Relaxed point defects in GeZrO4 (I41/a)

Each is one defect in a periodic cell, named by the atoms that it adds and removes. Nearby atoms may have rearranged, and its site needn't be the most stable one. Unless it was free, the lattice is the bulk crystal's, which may come from another functional.

O in place of one Zr atom (Ge16O65Zr15, charge +1, atomic moments summing to 0.9 μB), loosely relaxed in r2SCAN:
96
Lattice="-9.745 0 0 0 -9.745 0 -4.8725 -4.8725 10.5941" pbc="T T T"
Zr -7.253 -7.334 0.031
Ge -9.734 -0.029 0.049
Ge -4.887 -0.038 0.011
O -1.334 -0.883 0.848
O -8.445 -8.905 0.933
O -3.601 -8.913 0.898
O -8.411 -4.082 0.874
O -3.545 -4.087 0.851
O -6.193 -0.892 0.886
O -1.108 -5.871 0.99
O -6.071 -5.769 0.989
O -1.273 -8.26 1.722
O -8.545 -1.604 1.668
O -6.144 -8.232 1.776
O -8.336 -6.506 1.828
O -3.49 -6.486 1.818
O -6.201 -3.265 1.793
O -1.287 -3.339 1.757
O -3.572 -1.632 1.754
Ge -9.926 -7.044 2.371
Zr -7.317 -9.875 2.64
Ge -4.833 -7.351 2.565
Zr -7.327 -4.81 2.647
Ge -4.887 -2.423 2.639
Zr -2.405 -9.832 2.654
Zr -2.472 -4.813 2.681
Ge -9.77 -2.428 2.689
O -10.733 -10.977 3.526
O -5.644 -10.829 3.505
O -8.931 -8.423 3.544
O -8.937 -3.78 3.491
O -4.07 -3.733 3.528
O -4.031 -8.626 3.561
O -5.813 -6.204 3.605
O -10.641 -5.963 3.555
O -8.129 -11.023 4.166
O -1.965 -8.428 4.248
O -6.493 -8.721 4.419
O -8.156 -5.918 4.405
O -11.348 -3.741 4.437
O -6.476 -3.732 4.447
O -3.312 -10.873 4.461
O -3.348 -5.924 4.46
O -9.352 -8.752 4.855
Ge -6.953 -7.097 4.902
Ge -2.433 -12.163 5.264
Ge -7.377 -12.128 5.293
Zr -9.738 -4.869 5.295
Zr -4.887 -9.787 5.361
Ge -2.55 -7.201 5.413
Zr -4.86 -4.758 5.357
O -8.629 -8.125 5.76
O -6.012 -11.364 6.176
O -3.832 -8.138 6.205
O -10.866 -6.47 6.175
O -5.989 -6.406 6.197
O -8.612 -3.325 6.171
O -3.719 -3.263 6.2
O -11.014 -11.494 6.429
O -8.477 -10.705 7.095
O -3.776 -10.583 7.141
O -10.968 -8.857 7.11
O -6.033 -8.896 7.082
O -8.645 -5.803 7.059
O -3.667 -5.75 7.059
O -10.874 -3.988 7.071
O -5.991 -4.047 7.123
Ge -7.325 -4.945 7.913
Zr -4.865 -12.2 7.988
Zr -9.647 -12.125 7.979
Ge -12.173 -9.775 7.992
Ge -7.279 -9.788 7.979
Zr -9.842 -7.358 7.973
Zr -4.883 -7.329 7.962
Ge -12.179 -4.852 7.979
O -8.195 -8.454 8.742
O -8.127 -13.37 8.825
O -11.332 -6.163 8.84
O -6.48 -6.223 8.816
O -13.005 -13.301 8.852
O -6.391 -11.029 8.923
O -13.068 -8.475 8.87
O -11.259 -10.985 8.954
O -10.58 -13.346 9.723
O -5.691 -13.344 9.739
O -5.757 -8.497 9.73
O -13.774 -6.157 9.686
O -8.911 -6.199 9.724
O -13.719 -11.09 9.754
O -8.847 -11.081 9.758
O -10.599 -8.439 9.769
Zr -7.298 -12.274 10.581
Ge -14.585 -9.765 10.557
Ge -9.752 -9.779 10.58
Zr -12.223 -7.328 10.587
Zr -7.33 -7.332 10.583

O in place of one Zr atom (Ge16O65Zr15, charge -1, atomic moments summing to 0.9 μB), loosely relaxed in r2SCAN:
96
Lattice="-9.745 0 0 0 -9.745 0 -4.8725 -4.8725 10.5941" pbc="T T T"
Zr -7.244 -7.314 0.018
Zr -2.429 -2.49 0.009
Ge -9.73 -0.051 0.026
O -1.362 -0.863 0.807
O -8.47 -8.892 0.921
O -3.627 -8.917 0.866
O -1.09 -5.85 0.95
O -6.103 -5.747 0.942
O -8.379 -4.103 0.856
O -3.55 -4.084 0.892
O -6.211 -0.874 0.878
O -8.56 -1.586 1.621
O -1.369 -8.212 1.71
O -3.602 -1.633 1.748
O -6.144 -8.189 1.788
O -8.346 -6.522 1.828
O -3.497 -6.473 1.797
O -6.222 -3.264 1.808
O -1.277 -3.318 1.783
Ge -9.971 -7 2.311
Zr -7.334 -9.82 2.623
Zr -2.473 -9.83 2.62
Ge -4.834 -7.313 2.636
Zr -7.277 -4.885 2.684
Zr -2.475 -4.786 2.694
Ge -9.725 -2.407 2.721
Ge -4.907 -2.432 2.653
O -10.751 -10.919 3.43
O -5.681 -10.814 3.481
O -9.227 -8.407 3.516
O -5.69 -6.022 3.539
O -10.636 -5.907 3.518
O -8.907 -3.807 3.47
O -4.058 -3.712 3.544
O -3.991 -8.592 3.559
O -8.192 -11.041 4.087
O -6.58 -8.646 4.399
O -11.34 -8.441 4.359
O -3.323 -10.86 4.456
O -8.139 -6.027 4.454
O -3.276 -5.962 4.462
O -6.492 -3.718 4.457
O -11.321 -3.645 4.469
O -9.99 -8.75 4.632
Ge -7.411 -12.093 5.256
Zr -4.919 -9.749 5.286
Zr -9.712 -4.839 5.296
Zr -4.905 -4.83 5.304
Ge -12.174 -12.11 5.372
Ge -7.286 -7.304 5.356
Ge -12.238 -7.141 5.551
O -6.054 -11.334 6.13
O -10.752 -6.434 6.149
O -8.67 -3.251 6.12
O -3.754 -8.212 6.164
O -5.913 -6.488 6.155
O -3.756 -3.295 6.179
O -8.437 -8.148 6.39
O -11.157 -11.234 6.501
O -3.545 -5.847 7.006
O -8.505 -10.745 7.082
O -3.865 -10.591 7.115
O -5.999 -8.901 7.085
O -11.025 -8.67 7.128
O -8.592 -5.679 7.068
O -5.977 -4.083 7.103
O -10.837 -4.037 7.07
Ge -12.128 -9.849 7.809
Zr -9.757 -12.111 7.905
Ge -7.317 -9.78 7.909
Zr -9.706 -7.366 7.937
Zr -4.88 -12.215 7.953
Zr -4.84 -7.367 7.959
Ge -12.116 -4.872 7.972
Ge -7.3 -4.905 7.987
O -13.011 -13.332 8.809
O -8.137 -13.319 8.821
O -13.066 -8.572 8.834
O -6.467 -6.266 8.79
O -6.405 -11.014 8.878
O -8.17 -8.551 8.893
O -11.294 -6.178 8.852
O -11.283 -10.953 8.957
O -13.755 -6.161 9.648
O -5.716 -13.381 9.712
O -10.605 -13.349 9.709
O -13.746 -11.164 9.749
O -8.887 -11.094 9.742
O -5.709 -8.47 9.747
O -8.862 -6.187 9.718
O -10.555 -8.408 9.785
Ge -14.532 -9.77 10.51
Zr -7.335 -12.252 10.552
Ge -9.737 -9.77 10.568
Zr -12.2 -7.364 10.553
Ge -9.774 -4.921 10.573

O in place of one Zr atom (Ge16O65Zr15, charge -3, atomic moments summing to 0.9 μB), loosely relaxed in r2SCAN:
96
Lattice="-9.745 0 0 0 -9.745 0 -4.8725 -4.8725 10.5941" pbc="T T T"
Zr -2.426 -2.484 0.023
Ge -9.733 -0.027 0.034
O -8.413 -8.863 0.805
O -8.391 -4.032 0.835
O -1.378 -0.832 0.798
O -3.601 -8.885 0.867
O -6.095 -5.697 0.92
O -1.257 -5.739 0.872
O -3.564 -4.054 0.927
O -6.195 -0.846 0.854
O -8.615 -1.51 1.589
O -8.423 -6.393 1.718
O -1.276 -8.194 1.753
O -6.156 -8.144 1.776
O -3.497 -6.474 1.792
O -1.249 -3.297 1.786
O -6.257 -3.214 1.837
O -3.602 -1.608 1.751
Zr -7.378 -9.751 2.638
Zr -2.441 -9.807 2.625
Ge -9.723 -7.269 2.568
Ge -4.836 -7.304 2.625
Zr -2.405 -4.832 2.65
Zr -7.272 -4.872 2.655
Ge -4.902 -2.412 2.673
Ge -9.671 -2.387 2.757
O -8.783 -8.506 3.377
O -8.933 -3.868 3.447
O -10.801 -10.984 3.455
O -5.684 -10.799 3.5
O -3.986 -8.575 3.549
O -10.608 -6.039 3.509
O -5.697 -6.013 3.519
O -4.048 -3.73 3.514
O -8.225 -11.16 4.036
O -3.335 -10.889 4.435
O -11.44 -8.597 4.438
O -3.28 -5.957 4.429
O -6.491 -8.673 4.464
O -8.15 -6.076 4.457
O -11.326 -3.716 4.463
O -6.503 -3.74 4.462
O -10.241 -8.929 5.023
Ge -12.164 -12.135 5.331
Ge -7.422 -12.114 5.274
Zr -4.882 -9.751 5.286
Zr -9.73 -4.899 5.291
Zr -4.903 -4.838 5.296
Ge -7.31 -7.365 5.363
Ge -12.223 -7.199 5.4
O -6.05 -11.331 6.105
O -5.939 -6.485 6.138
O -8.692 -3.294 6.103
O -3.778 -3.279 6.139
O -3.721 -8.177 6.185
O -10.811 -6.48 6.152
O -11.148 -11.296 6.484
O -8.283 -8.195 6.567
O -8.486 -10.794 7.031
O -3.638 -5.759 7.018
O -3.829 -10.596 7.1
O -5.899 -8.93 7.126
O -8.625 -5.687 7.052
O -10.84 -4.07 7.064
O -6.01 -4.06 7.091
O -10.943 -8.75 7.234
Ge -7.365 -9.688 7.811
Zr -4.92 -12.172 7.944
Zr -9.772 -12.128 7.89
Ge -12.165 -9.82 7.867
Zr -4.84 -7.328 7.943
Zr -9.701 -7.369 7.957
Ge -12.155 -4.855 7.961
Ge -7.326 -4.903 7.966
O -13.004 -13.254 8.759
O -8.153 -13.325 8.811
O -6.456 -10.996 8.802
O -13.057 -8.51 8.826
O -6.504 -6.269 8.768
O -11.322 -6.168 8.828
O -11.291 -10.941 8.958
O -8.221 -8.626 8.989
O -13.77 -6.119 9.627
O -10.612 -13.328 9.698
O -5.717 -13.349 9.711
O -13.779 -11.084 9.724
O -8.91 -11.118 9.747
O -8.866 -6.171 9.717
O -10.564 -8.364 9.822
O -5.693 -8.409 9.753
Ge -9.703 -9.741 10.542
Zr -7.293 -12.186 10.562
Zr -12.138 -12.141 10.591
Ge -14.588 -9.742 10.573
Zr -12.204 -7.304 10.557
Ge -9.755 -4.882 10.573

O in place of one Zr atom (Ge16O65Zr15, charge -5, atomic moments summing to 0.9 μB), relaxed in r2SCAN:
96
Lattice="-9.745 0 0 0 -9.745 0 -4.8725 -4.8725 10.5941" pbc="T T T"
Ge -4.838 -9.741 0.014
Zr -7.269 -7.272 0.022
Ge -9.699 -4.85 0.017
Zr -7.301 -2.403 0.019
Ge -9.751 -9.69 0.064
Zr -2.414 -2.448 0.054
O -8.324 -8.912 0.783
O -1.302 -5.696 0.824
O -3.534 -8.868 0.863
O -6.064 -5.705 0.948
O -8.347 -4.045 0.864
O -3.522 -4.044 0.926
O -6.159 -0.843 0.86
O -1.326 -0.844 0.852
O -1.038 -8.226 1.465
O -8.53 -1.55 1.672
O -3.575 -1.588 1.749
O -6.146 -8.149 1.752
O -3.461 -6.5 1.799
O -8.405 -6.434 1.753
O -1.205 -3.29 1.824
O -6.159 -3.222 1.887
Ge -4.833 -7.309 2.6
Zr -7.349 -9.762 2.677
Zr -2.34 -9.719 2.724
Ge -9.738 -7.317 2.662
Zr -7.235 -4.873 2.676
Zr -2.377 -4.854 2.662
Ge -9.644 -2.388 2.809
Ge -4.79 -2.393 2.79
O -8.752 -8.549 3.428
O -10.446 -5.82 3.39
O -10.766 -10.988 3.522
O -5.719 -10.804 3.515
O -4.082 -8.644 3.487
O -5.688 -6.063 3.546
O -4.037 -3.865 3.494
O -8.845 -3.829 3.502
O -11.313 -7.994 3.677
O -8.205 -11.142 4.123
O -3.513 -11.209 4.286
O -6.439 -8.666 4.497
O -8.14 -6.097 4.467
O -3.214 -6.024 4.482
O -6.432 -3.778 4.476
O -11.304 -3.746 4.466
O -12.037 -9.325 5.028
Ge -12.156 -12.177 5.319
Ge -7.346 -12.164 5.263
Zr -4.753 -9.704 5.277
Ge -12.133 -7.474 5.252
Zr -9.725 -4.935 5.298
Zr -4.821 -4.923 5.315
Ge -7.303 -7.387 5.376
O -6.018 -11.304 6.11
O -10.791 -6.599 6.072
O -8.635 -3.319 6.123
O -3.85 -7.987 6.228
O -6.015 -6.433 6.196
O -3.752 -3.306 6.163
O -11.103 -11.403 6.464
O -8.331 -8.232 6.514
O -8.52 -10.783 7.116
O -3.763 -10.566 7.07
O -5.89 -8.916 7.143
O -8.621 -5.713 7.067
O -3.745 -5.661 7.134
O -10.82 -4.146 7.074
O -6.027 -4.014 7.058
O -10.858 -8.824 7.279
Ge -7.352 -9.685 7.81
Zr -4.904 -12.172 7.905
Zr -9.766 -12.142 7.894
Ge -12.147 -9.784 7.927
Ge -7.31 -4.891 7.935
Zr -9.695 -7.382 7.956
Zr -4.838 -7.291 7.981
Ge -12.161 -4.852 7.992
O -8.149 -13.334 8.811
O -12.966 -13.211 8.775
O -6.445 -11.007 8.776
O -13.032 -8.487 8.849
O -11.338 -6.196 8.822
O -6.491 -6.215 8.809
O -11.299 -10.967 8.966
O -8.169 -8.57 8.973
O -5.695 -13.366 9.596
O -10.588 -13.335 9.716
O -13.781 -11.06 9.73
O -8.864 -6.169 9.728
O -13.764 -6.108 9.717
O -8.899 -11.101 9.771
O -10.55 -8.375 9.844
O -5.668 -8.388 9.786
Zr -7.25 -12.179 10.52
Ge -9.678 -9.728 10.586

O in place of one Ge atom (Ge15O65Zr16, charge +2), loosely relaxed in r2SCAN:
96
Lattice="-9.745 0 0 0 -9.745 0 -4.8725 -4.8725 10.5941" pbc="T T T"
Ge -4.884 -9.747 0.013
Ge -4.874 -4.859 0.03
Zr -7.297 -2.503 0.023
O -0.155 -9.582 0.076
Zr -2.512 -7.251 0.065
O -8.981 -8.89 0.84
O -1.079 -0.615 0.836
O -3.615 -8.87 0.913
O -6.193 -5.733 0.856
O -1.327 -5.666 0.879
O -8.435 -4.067 0.893
O -3.563 -3.984 0.87
O -6.199 -0.845 0.879
O -8.45 -6.533 1.737
O -1.305 -3.173 1.734
O -3.508 -1.538 1.742
O -6.271 -8.188 1.757
O -3.652 -6.407 1.753
O -6.129 -3.313 1.777
O -8.42 -1.607 1.75
O -1.426 -8.039 1.854
Ge -4.937 -7.323 2.607
Ge -4.811 -2.434 2.604
Zr -7.27 -9.834 2.699
Zr -2.47 -9.663 2.715
Ge -9.752 -7.312 2.68
Zr -7.32 -4.889 2.659
Zr -2.414 -4.843 2.659
Ge -9.732 -2.411 2.668
O -5.684 -10.905 3.516
O -10.597 -10.84 3.503
O -8.889 -8.644 3.492
O -4.061 -8.579 3.53
O -10.568 -5.97 3.525
O -5.744 -6.03 3.521
O -8.891 -3.732 3.518
O -3.993 -3.718 3.52
O -8.157 -10.927 4.41
O -3.278 -10.858 4.423
O -11.324 -8.58 4.436
O -6.469 -8.645 4.434
O -8.17 -6.036 4.409
O -3.264 -5.996 4.404
O -6.463 -3.771 4.433
O -11.306 -3.712 4.404
Ge -2.431 -12.174 5.286
Zr -9.737 -9.749 5.293
Zr -4.873 -9.749 5.308
Ge -12.176 -7.278 5.318
Ge -7.294 -7.312 5.295
Zr -9.738 -4.873 5.308
Zr -4.862 -4.88 5.285
Ge -7.304 -2.469 5.31
O -10.88 -11.328 6.177
O -6.009 -11.345 6.172
O -8.585 -8.175 6.18
O -3.704 -8.179 6.184
O -10.843 -6.469 6.184
O -5.98 -6.482 6.167
O -8.605 -3.304 6.192
O -3.727 -3.288 6.161
O -3.723 -10.617 7.048
O -3.687 -5.739 7.006
O -8.6 -10.611 7.07
O -10.846 -8.908 7.068
O -5.979 -8.935 7.089
O -8.565 -5.735 7.086
O -10.883 -4.035 7.086
O -5.975 -4.037 7.11
Zr -9.734 -12.202 7.943
Zr -4.842 -12.169 7.912
Ge -12.153 -9.771 7.907
Ge -7.289 -9.789 7.942
Zr -9.711 -7.332 7.923
Zr -4.824 -7.335 7.922
Ge -7.282 -4.879 7.985
Ge -12.219 -4.844 7.955
O -13.053 -13.289 8.831
O -11.34 -11.068 8.825
O -6.451 -11.094 8.848
O -13.014 -8.533 8.839
O -8.107 -8.454 8.824
O -11.377 -6.174 8.831
O -6.419 -6.203 8.845
O -8.127 -13.308 8.854
O -13.523 -6.205 9.5
O -10.608 -13.33 9.715
O -13.811 -11.087 9.717
O -8.907 -11.022 9.72
O -10.56 -8.432 9.715
O -5.664 -8.407 9.729
O -8.897 -6.155 9.703
O -5.827 -13.467 9.802
Zr -12.19 -12.149 10.533
Zr -7.29 -7.325 10.545
Ge -14.61 -9.753 10.586

O in place of one Ge atom (Ge15O65Zr16, charge -2), loosely relaxed in r2SCAN:
96
Lattice="-9.745 0 0 0 -9.745 0 -4.8725 -4.8725 10.5941" pbc="T T T"
Ge -4.901 -0.043 0.009
Zr -2.479 -7.337 0.051
Zr -2.388 -2.37 0.07
O -8.749 -8.519 0.842
O -6.158 -5.671 0.845
O -6.302 -0.763 0.837
O -3.647 -8.891 0.894
O -1.257 -5.79 0.886
O -8.486 -3.984 0.891
O -3.529 -4.047 0.883
O -1.474 -0.996 1.077
O -3.768 -1.573 1.744
O -6.255 -8.129 1.777
O -1.471 -8.124 1.84
O -3.625 -6.457 1.767
O -8.398 -6.389 1.782
O -1.291 -3.379 1.808
O -6.209 -3.272 1.81
O -8.457 -1.523 1.774
Ge -9.741 -7.355 2.486
Zr -2.434 -9.838 2.606
Zr -2.421 -4.928 2.647
Ge -9.764 -2.408 2.585
Zr -7.324 -9.767 2.661
Ge -4.904 -7.332 2.653
Zr -7.314 -4.837 2.652
Ge -4.922 -2.471 2.717
O -8.925 -8.624 3.47
O -4.067 -8.632 3.526
O -10.551 -6.06 3.488
O -5.722 -6.004 3.524
O -4.017 -3.775 3.53
O -8.887 -3.685 3.525
O -10.608 -10.959 3.608
O -5.769 -10.875 3.555
O -8.149 -10.863 4.441
O -3.327 -10.941 4.391
O -11.361 -8.694 4.447
O -6.475 -8.598 4.426
O -8.122 -5.972 4.444
O -3.273 -6.05 4.401
O -11.348 -3.801 4.444
O -6.43 -3.722 4.449
Ge -7.309 -12.173 5.306
Zr -9.744 -9.751 5.29
Zr -4.878 -9.727 5.304
Ge -12.158 -7.34 5.281
Ge -7.296 -7.289 5.313
Zr -9.736 -4.898 5.274
Zr -4.843 -4.894 5.307
Ge -12.165 -2.451 5.278
O -8.603 -8.16 6.15
O -10.846 -6.494 6.14
O -10.882 -11.351 6.186
O -5.992 -11.347 6.177
O -3.717 -8.165 6.178
O -5.985 -6.457 6.186
O -8.593 -3.305 6.175
O -3.73 -3.295 6.154
O -3.703 -10.625 7.02
O -3.681 -5.718 7.023
O -8.58 -10.629 7.063
O -10.842 -8.917 7.061
O -5.991 -8.92 7.07
O -8.583 -5.729 7.066
O -10.849 -4.05 7.072
O -5.957 -4.049 7.133
Zr -9.705 -12.219 7.944
Zr -4.831 -12.175 7.94
Ge -12.147 -9.789 7.903
Zr -9.714 -7.327 7.949
Ge -7.282 -9.766 7.957
Zr -4.806 -7.288 8.015
Ge -12.178 -4.874 7.967
Ge -7.274 -4.921 7.97
O -8.081 -13.328 8.839
O -12.958 -13.243 8.774
O -11.274 -11.053 8.797
O -6.442 -11.081 8.828
O -13.008 -8.557 8.806
O -8.191 -8.497 8.801
O -11.262 -6.151 8.797
O -6.474 -6.229 8.839
O -13.681 -6.358 9.577
O -10.559 -13.309 9.715
O -8.884 -11.05 9.72
O -13.713 -10.996 9.688
O -5.759 -8.494 9.717
O -10.577 -8.405 9.717
O -8.883 -6.164 9.711
O -5.589 -13.133 9.841
Zr -12.273 -7.27 10.521
O -14.549 -14.086 10.554
Zr -12.127 -12.108 10.55
Ge -4.871 -9.75 10.591
Ge -9.708 -9.702 10.566

O in place of one Ge atom (Ge15O65Zr16, charge -4), loosely relaxed in r2SCAN:
96
Lattice="-9.745 0 0 0 -9.745 0 -4.8725 -4.8725 10.5941" pbc="T T T"
Ge -9.734 -4.893 0.005
Ge -4.889 -4.881 0.021
Zr -2.337 -2.474 0.022
Zr -7.394 -7.385 0.075
O -0.5 -1.486 0.672
O -6.26 -5.676 0.844
O -6.111 -0.819 0.84
O -1.672 -0.65 0.765
O -3.609 -8.873 0.888
O -1.304 -5.752 0.854
O -3.556 -4.059 0.873
O -8.532 -3.894 0.879
O -8.431 -8.723 1.095
O -6.124 -8.106 1.796
O -1.385 -8.12 1.795
O -3.615 -6.436 1.775
O -8.491 -6.313 1.784
O -6.101 -3.326 1.761
O -3.591 -1.613 1.827
O -1.381 -3.373 1.851
O -8.143 -1.644 1.859
Ge -9.713 -2.365 2.389
Ge -9.728 -7.348 2.546
Zr -7.339 -9.651 2.603
Zr -7.336 -4.782 2.639
Zr -2.479 -9.741 2.669
Ge -4.861 -7.275 2.7
Zr -2.438 -4.93 2.653
Ge -4.886 -2.438 2.693
O -10.549 -10.832 3.374
O -10.575 -6.039 3.506
O -5.743 -5.952 3.519
O -8.938 -3.651 3.476
O -5.715 -10.859 3.552
O -4.037 -8.597 3.566
O -8.898 -8.513 3.61
O -4.021 -3.754 3.552
O -3.272 -10.891 4.436
O -8.16 -10.793 4.447
O -11.352 -8.637 4.441
O -6.45 -8.562 4.414
O -3.306 -6.07 4.39
O -6.475 -3.671 4.387
O -8.127 -5.93 4.465
O -11.375 -3.796 4.484
Ge -7.357 -12.148 5.273
Zr -9.742 -9.715 5.28
Zr -4.889 -9.75 5.309
Ge -12.149 -7.297 5.311
Ge -7.285 -7.26 5.307
Zr -4.879 -4.861 5.285
Zr -9.748 -4.849 5.314
Ge -2.465 -2.471 5.325
O -10.899 -11.317 6.13
O -10.8 -6.477 6.135
O -5.908 -6.49 6.128
O -8.666 -3.243 6.142
O -6.062 -11.32 6.179
O -8.546 -8.155 6.194
O -3.674 -8.183 6.2
O -3.825 -3.25 6.157
O -3.658 -5.707 6.941
O -5.984 -8.891 7.034
O -6.05 -4.05 6.979
O -8.644 -10.581 7.071
O -3.757 -10.604 7.056
O -10.842 -8.874 7.053
O -8.487 -5.689 7.124
O -10.987 -4.028 7.126
Zr -9.831 -12.195 7.949
Ge -12.165 -9.756 7.874
Ge -7.302 -9.725 7.892
Zr -9.623 -7.276 7.949
Zr -4.946 -12.238 7.976
Zr -4.767 -7.271 7.963
Ge -12.29 -4.95 8.136
Ge -7.178 -4.812 8.153
O -8.346 -13.37 8.834
O -13.059 -13.237 8.816
O -11.337 -11.028 8.781
O -6.499 -11.014 8.795
O -12.985 -8.515 8.826
O -8.124 -8.46 8.827
O -6.398 -6.287 8.775
O -11.09 -6.118 8.799
O -5.999 -13.362 9.435
O -13.397 -6.111 9.375
O -10.668 -13.315 9.739
O -13.811 -11.091 9.745
O -8.938 -11.079 9.736
O -5.682 -8.515 9.655
O -10.539 -8.41 9.721
O -8.78 -6.171 9.731
Zr -7.276 -12.238 10.527
Zr -12.148 -7.226 10.518
Ge -9.705 -4.862 10.513

O in place of one Ge atom (Ge15O65Zr16, charge +1, atomic moments summing to 0.9 μB), loosely relaxed in r2SCAN:
96
Lattice="-9.745 0 0 0 -9.745 0 -4.8725 -4.8725 10.5941" pbc="T T T"
Ge -4.863 -4.866 0.048
Zr -7.261 -2.511 0.02
Ge -4.879 -0.005 0.004
O -0.153 -9.553 0.064
Zr -2.508 -7.246 0.065
O -8.963 -8.85 0.852
O -3.633 -8.854 0.915
O -6.197 -5.742 0.854
O -1.322 -5.657 0.873
O -8.428 -4.061 0.888
O -3.548 -3.974 0.868
O -6.185 -0.851 0.881
O -1.086 -0.608 0.853
O -8.447 -6.52 1.747
O -1.297 -3.164 1.74
O -3.504 -1.531 1.741
O -6.283 -8.189 1.76
O -3.668 -6.379 1.751
O -6.112 -3.329 1.781
O -8.395 -1.614 1.76
O -1.463 -8.015 1.87
Ge -4.933 -7.325 2.597
Ge -4.804 -2.431 2.602
Zr -7.283 -9.831 2.695
Zr -2.45 -9.658 2.699
Ge -9.76 -7.319 2.66
Zr -7.318 -4.895 2.659
Zr -2.406 -4.846 2.653
Ge -9.715 -2.407 2.667
O -5.689 -10.908 3.511
O -10.589 -10.844 3.509
O -8.898 -8.641 3.497
O -4.064 -8.585 3.52
O -10.56 -5.969 3.52
O -5.744 -6.036 3.519
O -8.888 -3.735 3.522
O -3.99 -3.719 3.52
O -8.158 -10.925 4.416
O -3.277 -10.863 4.42
O -6.475 -8.652 4.436
O -11.329 -8.591 4.445
O -8.163 -6.029 4.416
O -3.263 -5.995 4.401
O -6.462 -3.775 4.438
O -11.308 -3.714 4.408
Zr -4.875 -9.753 5.3
Zr -9.737 -9.745 5.297
Ge -12.178 -7.279 5.314
Ge -7.296 -7.317 5.293
Zr -9.738 -4.88 5.309
Zr -4.862 -4.889 5.287
Ge -7.306 -2.472 5.309
Ge -2.438 -2.433 5.289
O -6.009 -11.35 6.168
O -10.887 -11.328 6.178
O -8.59 -8.173 6.179
O -3.708 -8.184 6.175
O -10.84 -6.477 6.173
O -5.977 -6.487 6.158
O -8.613 -3.299 6.187
O -3.736 -3.296 6.158
O -3.729 -10.624 7.047
O -3.688 -5.748 7.017
O -8.607 -10.612 7.069
O -10.844 -8.913 7.076
O -5.986 -8.942 7.08
O -8.571 -5.733 7.085
O -10.887 -4.038 7.085
O -5.985 -4.042 7.113
Zr -9.743 -12.204 7.946
Zr -4.853 -12.179 7.918
Ge -12.157 -9.778 7.904
Ge -7.301 -9.779 7.942
Zr -9.714 -7.323 7.938
Zr -4.844 -7.344 7.91
Ge -12.203 -4.872 7.967
Ge -7.287 -4.888 7.996
O -13.05 -13.302 8.823
O -8.141 -13.309 8.848
O -11.352 -11.081 8.819
O -6.457 -11.083 8.841
O -13.015 -8.535 8.83
O -8.11 -8.445 8.822
O -11.347 -6.194 8.829
O -6.413 -6.206 8.835
O -13.541 -6.241 9.525
O -10.615 -13.333 9.72
O -13.81 -11.085 9.715
O -8.914 -11.022 9.715
O -10.549 -8.445 9.722
O -5.66 -8.409 9.724
O -8.869 -6.149 9.71
O -5.843 -13.382 9.813
Zr -12.205 -12.163 10.539
Zr -7.269 -7.308 10.538
Ge -14.603 -9.747 10.581

O in place of one Ge atom (Ge15O65Zr16, charge -1, atomic moments summing to 0.9 μB), loosely relaxed in r2SCAN:
96
Lattice="-9.745 0 0 0 -9.745 0 -4.8725 -4.8725 10.5941" pbc="T T T"
Zr -2.389 -2.373 0.045
Ge -4.896 -0.031 0.006
Zr -2.489 -7.311 0.068
O -8.715 -8.697 0.742
O -6.171 -5.696 0.846
O -3.648 -8.875 0.902
O -1.284 -5.755 0.885
O -8.477 -4.016 0.89
O -3.549 -4.024 0.887
O -6.267 -0.793 0.851
O -1.458 -0.917 1.027
O -6.268 -8.147 1.764
O -1.423 -8.104 1.827
O -8.437 -6.457 1.761
O -3.626 -6.449 1.768
O -6.199 -3.295 1.798
O -1.303 -3.326 1.798
O -8.444 -1.55 1.779
O -3.703 -1.576 1.763
Zr -2.434 -9.799 2.626
Ge -9.769 -7.314 2.596
Ge -4.917 -7.335 2.636
Zr -7.329 -4.861 2.645
Zr -2.44 -4.89 2.65
Ge -9.755 -2.411 2.609
Zr -7.304 -9.794 2.669
Ge -4.91 -2.47 2.684
O -8.917 -8.64 3.447
O -5.751 -10.89 3.549
O -4.064 -8.62 3.521
O -10.575 -6.011 3.52
O -5.735 -6.014 3.515
O -4.024 -3.76 3.534
O -8.893 -3.703 3.525
O -10.602 -10.932 3.59
O -8.145 -10.872 4.443
O -3.303 -10.902 4.407
O -11.335 -8.643 4.434
O -6.473 -8.606 4.424
O -8.147 -5.998 4.424
O -3.28 -6.032 4.404
O -11.342 -3.77 4.438
O -6.447 -3.742 4.445
Ge -7.295 -12.177 5.308
Zr -9.738 -9.748 5.295
Zr -4.871 -9.725 5.302
Ge -12.164 -7.318 5.29
Ge -7.295 -7.293 5.306
Zr -9.737 -4.875 5.291
Zr -4.847 -4.887 5.302
Ge -12.162 -2.432 5.282
O -8.611 -8.152 6.143
O -10.872 -11.337 6.189
O -5.977 -11.347 6.17
O -3.713 -8.163 6.179
O -10.857 -6.47 6.156
O -5.991 -6.455 6.182
O -8.585 -3.293 6.186
O -3.723 -3.289 6.152
O -3.699 -10.617 7.029
O -3.692 -5.717 7.026
O -8.573 -10.614 7.077
O -10.845 -8.903 7.058
O -5.99 -8.922 7.076
O -8.584 -5.719 7.068
O -10.845 -4.033 7.071
O -5.957 -4.036 7.131
Zr -9.697 -12.205 7.946
Zr -4.813 -12.166 7.915
Ge -12.141 -9.772 7.907
Zr -9.714 -7.317 7.949
Ge -12.168 -4.877 7.946
Ge -7.274 -9.764 7.981
Zr -4.816 -7.289 8.003
Ge -7.275 -4.907 7.969
O -12.968 -13.261 8.77
O -11.287 -11.052 8.803
O -6.438 -11.107 8.834
O -13.025 -8.557 8.818
O -8.178 -8.477 8.808
O -11.271 -6.151 8.802
O -6.468 -6.218 8.834
O -8.077 -13.321 8.855
O -13.694 -6.353 9.599
O -10.562 -13.307 9.713
O -13.747 -11.036 9.694
O -8.885 -11.038 9.729
O -5.764 -8.501 9.708
O -10.59 -8.42 9.71
O -8.887 -6.166 9.72
O -5.595 -13.267 9.853
Zr -12.135 -12.117 10.528
Zr -12.262 -7.282 10.531
O -14.571 -14.205 10.555
Ge -4.874 -9.756 10.585
Ge -9.725 -9.702 10.584
